Relaxed surfaces of Na5Ca2 (R-3m)

Miller indices refer to the conventional cell with roughly a = 3.8 Å, c = 64.4 Å. A slab's termination, or an adsorbate's site, needn't be the most stable one. Unless it was free, the lattice is the bulk crystal's, which may come from another functional.

A (0001) slab (2 Ca and 5 Na atoms), relaxed in PBEsol with the first 3 atoms held:
7
Lattice="3.7931 0 0 -1.8965 3.2849 0 0 0 33.4502" pbc="T T F"
Na 1.897 1.095 13.497
Na 0 0 16.535
Ca 0 2.19 19.675
Na 0 0 7.58
Na 0 2.19 10.535
Ca 1.897 1.095 22.793
Na 0 0 25.878

A (0001) slab (2 Ca and 5 Na atoms), relaxed in PBEsol with the first 3 atoms held:
7
Lattice="3.7931 0 0 -1.8965 3.2849 0 0 0 33.4954" pbc="T T F"
Na 1.897 1.095 13.542
Ca 0 0 16.682
Ca 0 2.19 19.807
Na 0 0 7.528
Na 0 2.19 10.489
Na 1.897 1.095 22.962
Na 0 0 25.979

A (10-17) slab (8 Ca and 20 Na atoms), relaxed in PBEsol:
28
Lattice="3.7931 0 0 -1.8965 22.7959 0 0 0 24.3695" pbc="T T F"
Ca 1.897 5.371 7.44
Na 0 2.049 7.618
Ca 0 8.701 7.596
Na 1.897 18.492 7.712
Na 0 21.672 7.654
Na 1.897 12.076 7.763
Na 0 15.313 7.773
Ca 0 6.439 10.515
Na 1.897 3.129 10.553
Na 1.897 22.691 10.637
Ca 1.897 9.785 10.685
Na 1.897 16.34 10.746
Na 0 19.523 10.687
Na 0 13.119 10.785
Na 1.897 0.934 13.624
Na 0 4.154 13.585
Ca 1.897 7.488 13.685
Na 0 17.378 13.733
Na 1.897 20.546 13.683
Na 1.897 14.144 13.816
Ca 0 10.835 13.854
Na 0 1.961 16.596
Na 1.897 5.197 16.606
Na 1.897 18.397 16.716
Na 0 21.578 16.657
Ca 0 8.572 16.774
Na 0 15.224 16.751
Ca 1.897 11.903 16.93

A (10-14) slab (16 Ca and 40 Na atoms), relaxed in PBEsol:
56
Lattice="3.7931 0 0 0 43.8218 0 0 0 27.8943" pbc="T T F"
Na 0 43.81 7.798
Na 1.897 3.153 8.096
Na 1.897 25.061 8.276
Na 0 6.309 8.516
Na 0 28.199 8.556
Ca 1.897 9.636 8.813
Ca 1.897 31.527 8.828
Ca 0 12.918 9.404
Ca 0 34.809 9.394
Na 1.897 16.245 10.017
Na 1.897 38.137 9.952
Na 0 19.469 10.439
Na 0 41.339 10.382
Na 1.897 0.678 10.818
Na 1.897 22.604 10.854
Na 0 3.825 11.203
Na 0 25.755 11.308
Na 1.897 7.016 11.586
Na 1.897 28.935 11.633
Ca 0 10.298 12.003
Ca 0 32.21 12.016
Ca 1.897 13.598 12.608
Ca 1.897 35.508 12.595
Na 0 38.791 13.105
Na 0 16.889 13.151
Na 1.897 41.975 13.498
Na 1.897 20.085 13.565
Na 0 1.307 13.914
Na 0 23.23 13.98
Na 1.897 4.453 14.329
Na 1.897 26.384 14.396
Na 0 7.648 14.744
Na 0 29.568 14.789
Ca 1.897 10.94 15.287
Ca 1.897 32.851 15.299
Ca 0 14.24 15.891
Ca 0 36.149 15.878
Na 1.897 17.522 16.308
Na 1.897 39.424 16.262
Na 0 42.604 16.587
Na 0 20.712 16.691
Na 1.897 1.933 17.041
Na 1.897 23.859 17.077
Na 0 5.069 17.456
Na 0 27.02 17.512
Na 1.897 8.292 17.877
Na 1.897 30.222 17.943
Ca 0 11.62 18.491
Ca 0 33.55 18.5
Ca 1.897 14.902 19.082
Ca 1.897 36.832 19.067
Na 0 40.16 19.338
Na 0 18.228 19.378
Na 1.897 43.298 19.618
Na 1.897 21.385 19.799
Na 0 24.55 20.097

A (1 0 -1 10) slab (8 Ca and 20 Na atoms), relaxed in PBEsol with the first 10 atoms held:
28
Lattice="3.7931 0 0 0 24.0998 0 0 0 26.3199" pbc="T T F"
Na 1.897 11.981 11.205
Na 0 8.777 11.611
Ca 1.897 5.482 12.062
Ca 0 2.2 12.506
Na 1.897 23.006 12.957
Na 0 19.801 13.363
Na 1.897 16.637 13.747
Na 0 13.473 14.132
Na 1.897 10.269 14.537
Ca 0 6.975 14.988
Na 0 17.21 7.849
Na 1.897 13.936 8.036
Na 0 10.652 8.384
Na 1.897 7.334 8.806
Ca 0 3.939 9.206
Ca 1.897 0.636 9.627
Na 0 21.384 10.02
Na 1.897 18.343 10.645
Na 0 15.182 10.917
Ca 1.897 3.675 15.421
Na 0 0.357 15.771
Na 1.897 21.292 16.255
Na 0 18.088 16.568
Na 1.897 14.897 16.962
Na 0 11.746 17.345
Ca 1.897 8.474 17.893
Ca 0 5.179 18.28
Na 1.897 1.808 18.564
